Relaxed crystal structures

Rh (P63/mmc), relaxed in r2SCAN:
{"group": "P6_3/mmc", "cell": {"a": 2.701, "c": 4.356}, "sites": [["Rh", "2c", "1/3", "2/3", 0.25]]}

Rh (P-31m), relaxed in r2SCAN:
{"group": "P-31m", "cell": {"a": 4.63, "c": 12.754}, "sites": [["Rh", "1a", 0, 0, 0], ["Rh", "6k", 0.3411, 0, 0.1552], ["Rh", "6k", 0.6687, 0, 0.3284], ["Rh", "1b", 0, 0, 0.5], ["Rh", "2d", "1/3", "2/3", 0.5]]}

Rh (P-62m), relaxed in r2SCAN:
{"group": "P-62m", "cell": {"a": 4.631, "c": 12.719}, "sites": [["Rh", "1a", 0, 0, 0], ["Rh", "6i", 0.3391, 0, 0.1548], ["Rh", "6i", 0.6668, 0, 0.3272], ["Rh", "1b", 0, 0, 0.5], ["Rh", "2d", "1/3", "2/3", 0.5]]}

Rh (P-62m), relaxed in r2SCAN:
{"group": "P-62m", "cell": {"a": 4.655, "c": 34.437}, "sites": [["Rh", "1a", 0, 0, 0], ["Rh", "6i", 0.6453, 0, 0.0545], ["Rh", "2e", 0, 0, 0.1178], ["Rh", "4h", "1/3", "2/3", 0.118], ["Rh", "6i", 0.3325, 0, 0.1814], ["Rh", "6i", 0.6662, 0, 0.2452], ["Rh", "2e", 0, 0, 0.3091], ["Rh", "4h", "1/3", "2/3", 0.3088], ["Rh", "6i", 0.3335, 0, 0.3726], ["Rh", "6i", 0.6664, 0, 0.4361], ["Rh", "1b", 0, 0, 0.5], ["Rh", "2d", "1/3", "2/3", 0.5]]}

Rh (Amm2), relaxed in r2SCAN:
{"group": "Amm2", "cell": {"a": 12.72, "b": 2.68, "c": 13.912}, "sites": [["Rh", "2a", 0, 0, 0], ["Rh", "4c", 0.1559, 0, 0.112], ["Rh", "4c", 0.1584, 0, 0.4388], ["Rh", "4c", 0.1549, 0, 0.7741], ["Rh", "4c", 0.3287, 0, -0.0022], ["Rh", "4c", 0.3262, 0, 0.3308], ["Rh", "4c", 0.3265, 0, 0.6639], ["Rh", "2b", 0.5, 0, 0.2195], ["Rh", "2b", 0.5, 0, 0.5546], ["Rh", "2b", 0.5, 0, 0.8858]]}

Rh (Amm2), relaxed in r2SCAN:
{"group": "Amm2", "cell": {"a": 34.64, "b": 2.683, "c": 13.948}, "sites": [["Rh", "2a", 0, 0, 0], ["Rh", "4c", 0.0567, 0, 0.1124], ["Rh", "4c", 0.0577, 0, 0.4384], ["Rh", "4c", 0.0561, 0, 0.7738], ["Rh", "4c", 0.1203, 0, 0.9983], ["Rh", "4c", 0.1194, 0, 0.3304], ["Rh", "4c", 0.1197, 0, 0.6638], ["Rh", "4c", 0.1833, 0, 0.2198], ["Rh", "4c", 0.183, 0, 0.5537], ["Rh", "4c", 0.1824, 0, 0.8859], ["Rh", "4c", 0.2466, 0, 0.1083], ["Rh", "4c", 0.2462, 0, 0.4417], ["Rh", "4c", 0.2464, 0, 0.7754], ["Rh", "4c", 0.3097, 0, 0.9974], ["Rh", "4c", 0.3099, 0, 0.3307], ["Rh", "4c", 0.3099, 0, 0.6641], ["Rh", "4c", 0.3733, 0, 0.2198], ["Rh", "4c", 0.3732, 0, 0.553], ["Rh", "4c", 0.3732, 0, 0.8864], ["Rh", "4c", 0.4364, 0, 0.1087], ["Rh", "4c", 0.4364, 0, 0.442], ["Rh", "4c", 0.4365, 0, 0.7754], ["Rh", "2b", 0.5, 0, 0.9975], ["Rh", "2b", 0.5, 0, 0.331], ["Rh", "2b", 0.5, 0, 0.6642]]}

Rh (Cm), relaxed in r2SCAN:
{"group": "Cm", "cell": {"a": 13.942, "b": 2.682, "c": 43.486, "beta": 89.84}, "sites": [["Rh", "2a", 0.998, 0, 0], ["Rh", "2a", 0.3364, 0, 0.0007], ["Rh", "2a", 0.6723, 0, 0.0004], ["Rh", "2a", 0.1122, 0, 0.0506], ["Rh", "2a", 0.4466, 0, 0.0503], ["Rh", "2a", 0.7793, 0, 0.0505], ["Rh", "2a", 0.2234, 0, 0.1004], ["Rh", "2a", 0.5561, 0, 0.1007], ["Rh", "2a", 0.8899, 0, 0.1011], ["Rh", "2a", 0.0008, 0, 0.1514], ["Rh", "2a", 0.3336, 0, 0.1514], ["Rh", "2a", 0.6673, 0, 0.1513], ["Rh", "2a", 0.1113, 0, 0.2018], ["Rh", "2a", 0.4447, 0, 0.2019], ["Rh", "2a", 0.778, 0, 0.2019], ["Rh", "2a", 0.222, 0, 0.2524], ["Rh", "2a", 0.5553, 0, 0.2523], ["Rh", "2a", 0.8885, 0, 0.2524], ["Rh", "2a", -0.0008, 0, 0.3028], ["Rh", "2a", 0.3326, 0, 0.3029], ["Rh", "2a", 0.6659, 0, 0.3029], ["Rh", "2a", 0.1098, 0, 0.3534], ["Rh", "2a", 0.4432, 0, 0.3533], ["Rh", "2a", 0.7765, 0, 0.3534], ["Rh", "2a", 0.2205, 0, 0.4039], ["Rh", "2a", 0.5539, 0, 0.4039], ["Rh", "2a", 0.8872, 0, 0.4039], ["Rh", "2a", -0.0022, 0, 0.4544], ["Rh", "2a", 0.3311, 0, 0.4544], ["Rh", "2a", 0.6644, 0, 0.4544], ["Rh", "2a", 0.1084, 0, 0.5049], ["Rh", "2a", 0.4418, 0, 0.5048], ["Rh", "2a", 0.775, 0, 0.5049], ["Rh", "2a", 0.2191, 0, 0.5554], ["Rh", "2a", 0.5524, 0, 0.5555], ["Rh", "2a", 0.8857, 0, 0.5553], ["Rh", "2a", -0.0036, 0, 0.6059], ["Rh", "2a", 0.3298, 0, 0.6058], ["Rh", "2a", 0.663, 0, 0.606], ["Rh", "2a", 0.107, 0, 0.6565], ["Rh", "2a", 0.4404, 0, 0.6564], ["Rh", "2a", 0.7737, 0, 0.6563], ["Rh", "2a", 0.2176, 0, 0.7067], ["Rh", "2a", 0.5507, 0, 0.7072], ["Rh", "2a", 0.8846, 0, 0.7069], ["Rh", "2a", -0.0053, 0, 0.7582], ["Rh", "2a", 0.3283, 0, 0.7571], ["Rh", "2a", 0.6619, 0, 0.7572], ["Rh", "2a", 0.1063, 0, 0.808], ["Rh", "2a", 0.4384, 0, 0.8085], ["Rh", "2a", 0.7731, 0, 0.8073], ["Rh", "2a", 0.2212, 0, 0.8579], ["Rh", "2a", 0.549, 0, 0.8575], ["Rh", "2a", 0.8815, 0, 0.8595], ["Rh", "2a", -0.0022, 0, 0.9069], ["Rh", "2a", 0.6592, 0, 0.9063], ["Rh", "2a", 0.1077, 0, 0.9544]]}

Rh (C2/m), relaxed in r2SCAN:
{"group": "C2/m", "cell": {"a": 17.595, "b": 2.684, "c": 27.252, "beta": 91.98}, "sites": [["Rh", "4i", 0.6056, 0, 0.0232], ["Rh", "4i", 0.9753, 0, 0.0449], ["Rh", "4i", 0.3459, 0, 0.064], ["Rh", "4i", 0.7227, 0, 0.0832], ["Rh", "4i", 0.0967, 0, 0.1061], ["Rh", "4i", 0.4687, 0, 0.1289], ["Rh", "4i", 0.8421, 0, 0.1484], ["Rh", "4i", 0.2156, 0, 0.1693], ["Rh", "4i", 0.588, 0, 0.1913], ["Rh", "4i", 0.9617, 0, 0.2135], ["Rh", "4i", 0.3351, 0, 0.2339], ["Rh", "4i", 0.7083, 0, 0.2541], ["Rh", "4i", 0.0815, 0, 0.2765], ["Rh", "4i", 0.4545, 0, 0.2983], ["Rh", "4i", 0.8277, 0, 0.3191], ["Rh", "4i", 0.201, 0, 0.3398], ["Rh", "4i", 0.5743, 0, 0.3615], ["Rh", "4i", 0.9473, 0, 0.3832], ["Rh", "4i", 0.3205, 0, 0.4043], ["Rh", "4i", 0.6938, 0, 0.4253], ["Rh", "4i", 0.067, 0, 0.4466], ["Rh", "4i", 0.4402, 0, 0.4683], ["Rh", "4i", 0.8134, 0, 0.4895]]}

Rh (Amm2), relaxed in PBEsol:
{"group": "Amm2", "cell": {"a": 34.455, "b": 2.669, "c": 13.874}, "sites": [["Rh", "2a", 0, 0, 0], ["Rh", "4c", 0.0566, 0, 0.1135], ["Rh", "4c", 0.0579, 0, 0.4398], ["Rh", "4c", 0.056, 0, 0.7751], ["Rh", "4c", 0.1203, 0, 0.9995], ["Rh", "4c", 0.1193, 0, 0.3315], ["Rh", "4c", 0.1196, 0, 0.6651], ["Rh", "4c", 0.1833, 0, 0.221], ["Rh", "4c", 0.183, 0, 0.5549], ["Rh", "4c", 0.1825, 0, 0.8872], ["Rh", "4c", 0.2466, 0, 0.1096], ["Rh", "4c", 0.2462, 0, 0.443], ["Rh", "4c", 0.2464, 0, 0.7766], ["Rh", "4c", 0.3097, 0, 0.9986], ["Rh", "4c", 0.3099, 0, 0.332], ["Rh", "4c", 0.3099, 0, 0.6654], ["Rh", "4c", 0.3733, 0, 0.221], ["Rh", "4c", 0.3732, 0, 0.5542], ["Rh", "4c", 0.3732, 0, 0.8876], ["Rh", "4c", 0.4364, 0, 0.1099], ["Rh", "4c", 0.4364, 0, 0.4432], ["Rh", "4c", 0.4365, 0, 0.7766], ["Rh", "2b", 0.5, 0, 0.9987], ["Rh", "2b", 0.5, 0, 0.3321], ["Rh", "2b", 0.5, 0, 0.6654]]}

Rh (R3m), relaxed in r2SCAN:
{"group": "R3m", "cell": {"a": 5.366, "c": 96.847}, "sites": [["Rh", "3a", 0, 0, 0], ["Rh", "9b", 0.8266, 0.1734, 0.0193], ["Rh", "3a", 0, 0, 0.352], ["Rh", "9b", 0.4989, 0.5011, 0.0416], ["Rh", "3a", 0, 0, 0.0419], ["Rh", "9b", 0.1663, 0.8337, 0.0643], ["Rh", "3a", 0, 0, 0.7307], ["Rh", "9b", 0.8332, 0.1668, 0.087], ["Rh", "3a", 0, 0, 0.4203], ["Rh", "9b", 0.5001, 0.4999, 0.1096], ["Rh", "3a", 0, 0, 0.1097], ["Rh", "9b", 0.1667, 0.8333, 0.1323], ["Rh", "3a", 0, 0, 0.7989], ["Rh", "9b", 0.8332, 0.1668, 0.155], ["Rh", "3a", 0, 0, 0.4883], ["Rh", "9b", 0.4999, 0.5001, 0.1776], ["Rh", "3a", 0, 0, 0.1777], ["Rh", "9b", 0.1667, 0.8333, 0.2003], ["Rh", "3a", 0, 0, 0.867], ["Rh", "9b", 0.8334, 0.1666, 0.223], ["Rh", "3a", 0, 0, 0.5563], ["Rh", "9b", 0.5001, 0.4999, 0.2456], ["Rh", "3a", 0, 0, 0.2457], ["Rh", "9b", 0.1659, 0.8341, 0.2683], ["Rh", "3a", 0, 0, 0.9352], ["Rh", "9b", 0.8341, 0.1659, 0.291], ["Rh", "3a", 0, 0, 0.6238], ["Rh", "9b", 0.4957, 0.5043, 0.3134], ["Rh", "3a", 0, 0, 0.314]]}

Rh (Cm), relaxed in PBEsol:
{"group": "Cm", "cell": {"a": 9.214, "b": 5.325, "c": 32.071, "beta": 89.33}, "sites": [["Rh", "2a", 0.0805, 0, 0.0353], ["Rh", "2a", 0.9424, 0, 0.9736], ["Rh", "2a", 0.5338, 0, -0.0135], ["Rh", "4b", 0.3192, 0.2498, 1.0312], ["Rh", "2a", 0.2442, 0, 0.1005], ["Rh", "2a", 0.741, 0, 0.0981], ["Rh", "4b", 0.4929, 0.246, 0.099], ["Rh", "2a", 0.4064, 0, 0.1679], ["Rh", "2a", 0.9054, 0, 0.1671], ["Rh", "4b", 0.6555, 0.2496, 0.1673], ["Rh", "2a", 0.5694, 0, 0.2356], ["Rh", "2a", 0.069, 0, 0.2355], ["Rh", "4b", 0.8194, 0.2494, 0.2355], ["Rh", "2a", 0.7331, 0, 0.3036], ["Rh", "2a", 0.2334, 0, 0.3038], ["Rh", "4b", 0.9833, 0.2498, 0.3038], ["Rh", "2a", 0.8972, 0, 0.3719], ["Rh", "2a", 0.3972, 0, 0.372], ["Rh", "4b", 0.1472, 0.2501, 0.3719], ["Rh", "2a", 0.0611, 0, 0.4401], ["Rh", "2a", 0.5612, 0, 0.44], ["Rh", "4b", 0.3112, 0.25, 0.4402], ["Rh", "2a", 0.2249, 0, 0.5084], ["Rh", "2a", 0.725, 0, 0.5082], ["Rh", "4b", 0.4749, 0.25, 0.5083], ["Rh", "2a", 0.8888, 0, 0.5765], ["Rh", "2a", 0.3889, 0, 0.5765], ["Rh", "4b", 0.6389, 0.25, 0.5765], ["Rh", "2a", 0.0527, 0, 0.6446], ["Rh", "2a", 0.5526, 0, 0.6446], ["Rh", "4b", 0.8027, 0.2499, 0.6447], ["Rh", "2a", 0.2169, 0, 0.7128], ["Rh", "2a", 0.7166, 0, 0.7129], ["Rh", "4b", -0.0338, 0.2494, 0.713], ["Rh", "2a", 0.3802, 0, 0.7814], ["Rh", "2a", 0.88, 0, 0.7814], ["Rh", "4b", 0.1306, 0.2491, 0.7807], ["Rh", "2a", 0.5479, 0, 0.8479], ["Rh", "2a", 0.0461, 0, 0.8494], ["Rh", "4b", 0.2925, 0.2483, 0.8499], ["Rh", "2a", 0.7144, 0, 0.9208], ["Rh", "2a", 0.239, 0, 0.9618], ["Rh", "4b", 0.4562, 0.2314, 0.9138]]}
